Relaxed structures from a DFT study of In on P's site at the P core of the perfect 60° dislocation in InP (F-43m)

They can include metastable forms and reference structures, such as a clean host or a free molecule. Learned potentials proposed many of the starting structures, and made any amorphous part.

The defect in the dipole's cell (In289P287, charge +2), relaxed in r2SCAN:
576
Lattice="19.6787 -20.5315 -0.9592 23.5939 20.5315 0.4259 0 0 16.707" pbc="T T T"
P 25.763 -0.477 -0.322
P 23.937 -3.853 -0.034
In 19.054 -2.972 -0.027
In 26.349 -2.994 -0.035
P 11.382 -0.755 -0.005
P 21.712 -7.258 0.141
In 24.121 -6.415 0.111
P 16.699 -3.862 0.088
P 31.574 -3.573 0.103
P 21.505 -17.535 0.202
In 23.953 -16.667 0.197
P 24.134 -14.103 0.227
In 26.581 -13.281 0.249
P 26.644 -10.694 0.208
In 21.777 -9.818 0.209
In 29.074 -9.812 0.235
P 29.089 -7.2 0.155
In 16.9 -6.411 0.225
In 31.515 -6.229 0.204
In 16.806 -16.681 0.259
P 16.949 -14.127 0.329
In 19.341 -13.241 0.258
P 19.377 -10.684 0.262
In 14.617 -9.843 0.398
P 14.539 -7.304 0.42
In 12.084 -3.244 0.354
In 34.2 -2.89 0.409
P 12.236 -10.701 0.528
In 9.804 -6.697 0.601
P 42.141 -0.467 0.577
In 37.472 0.44 0.608
P 7.386 -7.355 0.724
P 9.789 -4.188 0.681
P 35.002 -0.413 0.689
In 5.24 -2.997 0.842
P 38.001 2.961 0.76
In 8.121 0.203 0.944
In 33.45 4.066 0.933
In 35.855 7.309 0.881
P 5.717 -0.474 1.05
P 33.44 6.574 0.991
In 1.317 0.466 1.109
P 31.093 3.183 1.065
In 31.003 10.656 1.081
P 9.174 2.671 1.236
In 28.656 7.34 1.164
P 28.606 9.865 1.19
In 11.787 3.582 1.346
P 11.758 6.222 1.294
P 26.308 6.416 1.3
In 14.184 7.202 1.347
P 14.199 9.816 1.274
P 21.476 9.808 1.34
In 16.638 10.671 1.333
In 23.872 10.681 1.296
P 23.92 13.237 1.327
P 16.717 13.255 1.33
In 26.307 14.125 1.265
In 26.449 3.872 1.358
P 19.117 6.39 1.396
In 21.523 7.249 1.374
In 19.163 14.094 1.362
P 19.393 16.658 1.427
P 26.453 16.676 1.351
In 21.849 17.548 1.428
P 16.869 2.963 1.478
P 24.109 2.955 1.479
In 19.283 3.829 1.493
P 14.864 -0.504 1.671
P 29.323 -0.422 1.726
In 17.263 0.416 1.698
In 24.532 0.424 1.73
P 22.166 -0.467 1.754
In 22.671 -2.993 2.029
In 31.424 0.86 2.026
P 20.284 -3.849 2.073
P 27.682 -3.808 2.088
In 30.122 -2.896 2.13
P 25.376 -7.254 2.209
In 20.491 -6.402 2.223
In 27.797 -6.386 2.225
In 15.488 -2.991 2.156
P 17.934 -17.568 2.339
In 20.348 -16.657 2.299
P 20.521 -14.101 2.341
In 22.935 -13.234 2.313
P 22.991 -10.67 2.297
P 30.275 -10.731 2.337
In 25.414 -9.829 2.286
P 18.109 -7.271 2.304
P 32.727 -7.164 2.316
In 10.408 -0.757 2.349
In 15.804 -13.234 2.426
In 18.19 -9.821 2.354
P 15.808 -10.694 2.466
In 13.34 -6.454 2.514
In 35.199 -6.386 2.456
P 13.178 -3.908 2.532
P 35.389 -3.808 2.504
In 11.04 -9.894 2.631
In 37.905 -2.988 2.561
P 10.993 -7.372 2.703
In 8.66 -3.17 2.698
P 38.568 -0.482 2.689
In 41.018 0.434 2.671
In 6.26 -6.473 2.826
In 34.052 0.685 2.819
P 6.307 -3.922 2.912
In 36.949 3.927 2.86
P 34.558 3.168 3
P 37.011 6.455 2.952
In 32.258 7.378 3.095
P 2.464 -0.43 3.195
P 5.465 2.985 3.248
In 29.918 4.05 3.164
P 29.868 6.56 3.24
P 32.214 9.896 3.161
In 4.936 0.462 3.285
In 7.975 3.737 3.269
P 8.111 6.329 3.291
In 13.002 10.746 3.346
In 27.436 10.716 3.291
P 27.458 13.258 3.341
In 10.561 7.186 3.36
In 25.116 7.278 3.393
P 17.865 9.827 3.427
P 25.061 9.828 3.379
In 20.287 10.676 3.43
P 20.359 13.24 3.447
In 22.774 14.116 3.431
P 13.185 2.915 3.472
P 27.649 3.01 3.453
In 15.617 3.838 3.54
P 15.47 6.405 3.453
P 22.737 6.396 3.465
In 17.898 7.258 3.475
P 23.004 16.673 3.508
In 25.421 17.59 3.487
P 20.526 2.969 3.602
In 22.907 3.842 3.556
P 18.552 -0.449 3.816
In 13.745 0.414 3.777
In 20.933 0.428 3.807
In 28.08 0.5 3.775
P 25.763 -0.473 3.853
P 23.938 -3.851 4.14
In 19.06 -2.97 4.141
In 26.349 -2.991 4.14
P 16.71 -3.874 4.239
P 21.714 -7.257 4.316
P 29.09 -7.193 4.331
In 24.122 -6.412 4.285
P 31.575 -3.568 4.279
P 21.515 -17.533 4.379
In 16.805 -16.677 4.435
In 23.964 -16.65 4.379
P 24.137 -14.09 4.401
In 26.587 -13.276 4.41
In 19.343 -13.237 4.434
P 19.379 -10.681 4.437
P 26.647 -10.688 4.379
In 21.779 -9.818 4.383
In 29.076 -9.804 4.412
In 16.91 -6.42 4.391
In 31.516 -6.223 4.381
P 16.95 -14.123 4.503
P 11.493 -0.531 4.546
In 14.622 -9.845 4.559
P 14.547 -7.309 4.568
In 34.202 -2.888 4.584
P 12.241 -10.698 4.694
In 12.022 -3.061 4.673
In 9.777 -6.508 4.768
P 42.149 -0.461 4.752
In 37.473 0.442 4.782
P 7.393 -7.301 4.913
P 9.694 -3.964 4.857
P 35.003 -0.412 4.865
P 38.001 2.963 4.935
In 5.417 -2.896 5.061
In 33.449 4.07 5.109
In 35.854 7.312 5.053
P 6.369 -0.46 5.205
P 31.092 3.187 5.24
P 33.44 6.578 5.166
In 1.325 0.464 5.279
In 28.664 7.36 5.343
In 31.016 10.702 5.263
P 9.299 2.964 5.374
P 28.621 9.888 5.368
In 9.102 0.427 5.49
In 11.862 3.711 5.528
In 26.454 3.881 5.536
P 11.795 6.316 5.473
P 26.316 6.427 5.477
In 14.217 7.248 5.529
P 21.491 9.824 5.517
P 14.216 9.85 5.453
In 16.654 10.69 5.512
In 23.888 10.701 5.475
P 16.727 13.27 5.508
P 23.958 13.26 5.506
In 19.173 14.103 5.54
In 26.351 14.163 5.451
P 26.595 16.716 5.534
P 19.128 6.407 5.574
In 21.534 7.264 5.552
P 19.401 16.664 5.604
In 21.857 17.551 5.604
P 16.887 2.977 5.663
P 24.114 2.961 5.657
In 19.296 3.848 5.674
P 15.034 -0.519 5.842
P 22.17 -0.462 5.933
P 29.321 -0.419 5.902
In 17.37 0.444 5.901
In 24.536 0.429 5.908
P 20.286 -3.848 6.244
In 22.673 -2.989 6.204
In 31.423 0.862 6.196
P 27.681 -3.805 6.264
In 15.526 -3.019 6.322
In 30.121 -2.893 6.306
P 25.377 -7.251 6.385
In 20.493 -6.401 6.397
In 27.798 -6.382 6.403
P 17.936 -17.565 6.513
In 20.35 -16.652 6.468
P 20.523 -14.096 6.516
In 22.938 -13.23 6.49
P 22.992 -10.667 6.473
P 30.279 -10.709 6.519
In 18.191 -9.82 6.529
In 25.416 -9.826 6.46
P 18.11 -7.271 6.479
P 32.729 -7.153 6.494
In 15.805 -13.231 6.599
P 15.808 -10.69 6.634
In 35.202 -6.38 6.634
In 13.358 -6.492 6.668
P 13.228 -3.962 6.683
P 35.39 -3.803 6.68
In 37.906 -2.984 6.735
In 11.031 -9.868 6.776
P 10.983 -7.343 6.823
In 41.017 0.437 6.841
P 38.567 -0.478 6.863
In 6.265 -6.437 7.031
In 34.049 0.686 6.991
In 36.948 3.929 7.035
In 8.749 -3.164 7.09
P 37.012 6.457 7.122
P 6.357 -3.896 7.156
P 34.558 3.168 7.174
P 2.565 -0.432 7.306
In 5.088 0.434 7.279
In 29.919 4.052 7.342
In 32.259 7.383 7.268
P 32.213 9.9 7.333
P 5.51 2.985 7.398
P 29.87 6.562 7.417
In 8 3.805 7.466
P 8.117 6.383 7.469
In 10.572 7.214 7.548
In 27.442 10.726 7.471
In 13.007 10.759 7.527
P 27.47 13.267 7.532
P 9.571 -0.766 7.648
P 13.162 2.859 7.629
P 27.649 3.012 7.631
P 15.465 6.384 7.629
P 22.741 6.401 7.643
In 25.119 7.284 7.57
P 17.867 9.822 7.604
P 25.067 9.834 7.557
In 20.288 10.677 7.607
P 20.368 13.242 7.622
In 22.784 14.121 7.602
In 25.459 17.597 7.626
In 15.585 3.803 7.721
In 22.91 3.848 7.734
In 17.889 7.249 7.655
P 23.033 16.678 7.67
In 13.616 0.292 7.773
P 20.531 2.972 7.781
P 25.763 -0.471 8.033
P 18.587 -0.449 8.023
In 20.957 0.434 8.002
In 28.081 0.501 7.954
P 23.938 -3.852 8.317
In 19.071 -2.975 8.319
In 26.35 -2.99 8.319
P 16.724 -3.88 8.424
P 21.527 -17.535 8.539
In 23.98 -16.669 8.529
P 21.713 -7.255 8.493
P 29.089 -7.188 8.511
In 24.123 -6.415 8.464
P 31.573 -3.566 8.456
In 16.805 -16.674 8.607
P 24.142 -14.101 8.57
In 26.581 -13.256 8.591
In 19.343 -13.235 8.61
P 19.379 -10.679 8.614
P 26.644 -10.673 8.56
In 21.78 -9.815 8.56
In 29.076 -9.797 8.594
In 16.911 -6.423 8.569
In 31.516 -6.22 8.559
P 16.95 -14.121 8.676
In 14.622 -9.854 8.734
P 14.551 -7.321 8.741
P 11.482 -0.682 8.703
P 12.232 -10.69 8.845
In 12.094 -3.136 8.816
In 34.198 -2.887 8.759
P 42.179 -0.463 8.9
In 9.817 -6.637 8.969
P 34.997 -0.41 9.039
In 37.465 0.445 8.953
P 7.402 -7.333 9.092
P 9.817 -4.147 9.111
P 38.001 2.965 9.109
In 35.851 7.319 9.218
In 5.34 -2.93 9.268
In 33.449 4.068 9.284
P 33.44 6.576 9.339
In 1.374 0.459 9.388
P 31.094 3.18 9.415
In 31.008 10.679 9.442
P 6.053 -0.442 9.469
In 28.659 7.349 9.52
P 28.613 9.875 9.546
In 8.541 0.446 9.606
P 9.223 2.929 9.573
P 11.781 6.268 9.642
P 14.21 9.835 9.627
In 26.333 14.153 9.634
In 11.811 3.634 9.684
In 26.451 3.878 9.714
P 26.311 6.422 9.655
In 14.198 7.225 9.699
In 21.526 7.257 9.729
P 21.485 9.817 9.695
In 16.648 10.682 9.686
In 23.882 10.694 9.652
P 16.726 13.264 9.682
P 23.944 13.252 9.686
In 19.172 14.101 9.711
P 26.535 16.705 9.723
P 16.872 2.964 9.838
P 24.111 2.958 9.835
In 19.282 3.834 9.849
P 19.121 6.396 9.751
P 19.408 16.664 9.772
In 21.867 17.554 9.759
P 14.949 -0.541 9.947
P 22.177 -0.464 10.124
P 29.321 -0.42 10.081
In 17.294 0.422 10.055
In 24.54 0.428 10.092
P 20.291 -3.85 10.427
P 27.68 -3.806 10.444
In 22.677 -2.993 10.384
In 31.425 0.859 10.382
In 15.524 -3.009 10.498
In 30.121 -2.895 10.486
In 20.355 -16.658 10.632
In 25.415 -9.831 10.647
P 25.375 -7.255 10.567
In 20.492 -6.403 10.577
In 27.796 -6.384 10.584
P 17.938 -17.566 10.683
P 20.523 -14.1 10.69
In 22.939 -13.234 10.658
P 22.99 -10.67 10.65
P 30.278 -10.724 10.694
In 18.189 -9.822 10.708
P 18.11 -7.273 10.659
P 32.727 -7.161 10.669
In 15.805 -13.239 10.776
P 15.808 -10.701 10.809
In 35.199 -6.384 10.807
In 13.369 -6.517 10.854
P 13.253 -3.998 10.87
P 35.388 -3.806 10.851
In 37.904 -2.986 10.9
In 11.048 -9.932 10.967
P 11.018 -7.424 11.029
P 38.569 -0.48 11.026
In 41.02 0.436 10.983
In 6.273 -6.453 11.198
In 8.771 -3.188 11.219
In 34.054 0.685 11.173
In 36.948 3.93 11.208
P 6.373 -3.914 11.321
P 37.008 6.458 11.292
P 34.559 3.167 11.35
In 32.255 7.366 11.445
P 2.427 -0.428 11.513
In 4.876 0.477 11.524
In 29.918 4.042 11.517
P 32.215 9.88 11.51
P 9.547 -0.758 11.645
P 5.475 2.996 11.589
In 7.974 3.826 11.645
P 29.866 6.551 11.593
In 27.437 10.72 11.647
P 8.103 6.395 11.653
In 10.57 7.193 11.716
In 25.113 7.278 11.747
P 25.061 9.828 11.734
In 13.004 10.75 11.7
P 27.471 13.26 11.705
P 13.145 2.842 11.793
P 27.647 3.006 11.807
P 15.453 6.374 11.803
P 22.734 6.394 11.82
In 17.879 7.239 11.829
P 17.858 9.813 11.78
In 20.278 10.668 11.783
P 20.352 13.233 11.799
In 22.766 14.112 11.779
In 25.404 17.589 11.815
In 13.562 0.27 11.899
In 15.565 3.793 11.89
In 22.901 3.841 11.91
P 22.99 16.67 11.851
P 20.52 2.966 11.957
In 28.081 0.496 12.133
P 18.547 -0.455 12.182
P 25.764 -0.476 12.214
In 20.925 0.427 12.174
P 23.936 -3.854 12.499
In 19.069 -2.974 12.498
In 26.348 -2.994 12.498
In 24.118 -6.416 12.643
P 16.724 -3.875 12.603
P 31.576 -3.571 12.633
P 21.506 -17.532 12.722
In 23.957 -16.643 12.709
P 26.645 -10.691 12.747
In 21.775 -9.821 12.739
P 21.709 -7.259 12.673
P 29.089 -7.199 12.688
In 31.515 -6.227 12.736
In 16.808 -16.681 12.784
P 24.132 -14.086 12.755
In 26.584 -13.279 12.792
In 19.342 -13.241 12.786
P 19.374 -10.683 12.795
In 29.076 -9.812 12.771
In 16.913 -6.42 12.75
P 11.412 -0.661 12.824
P 16.947 -14.125 12.858
In 14.63 -9.875 12.915
P 14.565 -7.347 12.922
In 12.067 -3.112 12.944
In 34.205 -2.889 12.936
P 12.245 -10.722 13.041
In 9.818 -6.664 13.13
P 42.099 -0.465 13.083
In 37.485 0.442 13.129
P 35.013 -0.413 13.216
P 7.4 -7.351 13.263
P 9.816 -4.174 13.253
P 38.002 2.966 13.284
In 5.317 -2.948 13.41
In 35.857 7.292 13.404
In 33.448 4.061 13.462
P 33.439 6.567 13.517
P 5.981 -0.453 13.623
In 8.475 0.405 13.603
In 1.253 0.479 13.578
P 31.092 3.175 13.592
In 31.007 10.662 13.613
P 9.197 2.884 13.73
In 28.656 7.34 13.695
P 28.61 9.865 13.721
In 11.782 3.603 13.837
P 11.77 6.243 13.818
P 26.308 6.415 13.83
P 14.202 9.822 13.803
In 23.874 10.687 13.828
In 26.323 14.14 13.801
In 26.449 3.871 13.889
P 19.112 6.387 13.927
In 14.186 7.211 13.871
In 21.518 7.249 13.905
P 21.477 9.809 13.871
In 16.639 10.672 13.862
P 23.933 13.244 13.86
P 16.714 13.255 13.859
In 19.157 14.093 13.888
P 19.377 16.656 13.95
P 26.514 16.692 13.89
In 21.826 17.546 13.938
P 16.855 2.955 14.011
P 24.108 2.953 14.009
In 19.268 3.825 14.025
P 14.899 -0.542 14.133
In 17.263 0.408 14.222
P 22.159 -0.467 14.295
P 29.324 -0.425 14.258
In 24.527 0.423 14.266
In 31.43 0.851 14.549
P 20.28 -3.849 14.61
P 27.682 -3.81 14.62
In 22.668 -2.994 14.563
P 25.375 -7.255 14.742
In 15.53 -2.999 14.675
In 30.122 -2.899 14.661
In 20.347 -16.661 14.82
In 22.933 -13.235 14.848
P 22.989 -10.671 14.83
In 25.412 -9.829 14.822
P 18.104 -7.268 14.845
P 32.724 -7.17 14.847
In 20.488 -6.402 14.757
In 27.797 -6.388 14.758
P 17.933 -17.57 14.867
P 20.519 -14.103 14.871
P 30.272 -10.746 14.872
In 18.186 -9.819 14.889
In 15.804 -13.235 14.96
P 15.804 -10.694 15.006
In 13.371 -6.54 15.019
In 35.195 -6.39 14.986
P 13.258 -4.016 14.979
P 35.385 -3.81 15.034
In 11.046 -9.94 15.146
In 37.901 -2.988 15.09
P 11.014 -7.428 15.203
P 38.565 -0.482 15.218
In 41.015 0.433 15.199
In 8.742 -3.247 15.33
In 34.058 0.682 15.345
In 6.258 -6.471 15.358
In 36.951 3.924 15.391
P 6.34 -3.933 15.474
P 34.559 3.166 15.53
P 37.011 6.453 15.484
In 4.753 0.5 15.623
In 32.255 7.36 15.622
P 9.415 -0.778 15.694
P 2.342 -0.431 15.67
In 29.917 4.038 15.693
P 32.213 9.874 15.686
P 5.446 2.984 15.763
In 7.973 3.723 15.836
P 8.105 6.318 15.848
P 29.865 6.547 15.769
In 27.432 10.71 15.819
In 10.559 7.165 15.892
In 25.111 7.272 15.922
P 25.056 9.822 15.908
In 12.997 10.737 15.877
P 27.457 13.249 15.876
P 13.131 2.863 15.981
P 27.646 3.004 15.983
P 15.448 6.375 15.98
P 22.732 6.39 15.994
In 17.878 7.237 16.007
P 17.853 9.809 15.956
In 20.273 10.664 15.96
P 20.343 13.228 15.974
In 22.755 14.106 15.953
P 22.963 16.664 16.022
In 25.369 17.58 15.972
P 20.519 2.963 16.129
In 15.574 3.802 16.071
In 22.901 3.836 16.085
In 13.674 0.354 16.159
In 20.913 0.423 16.347
In 28.081 0.495 16.306
P 18.527 -0.454 16.356
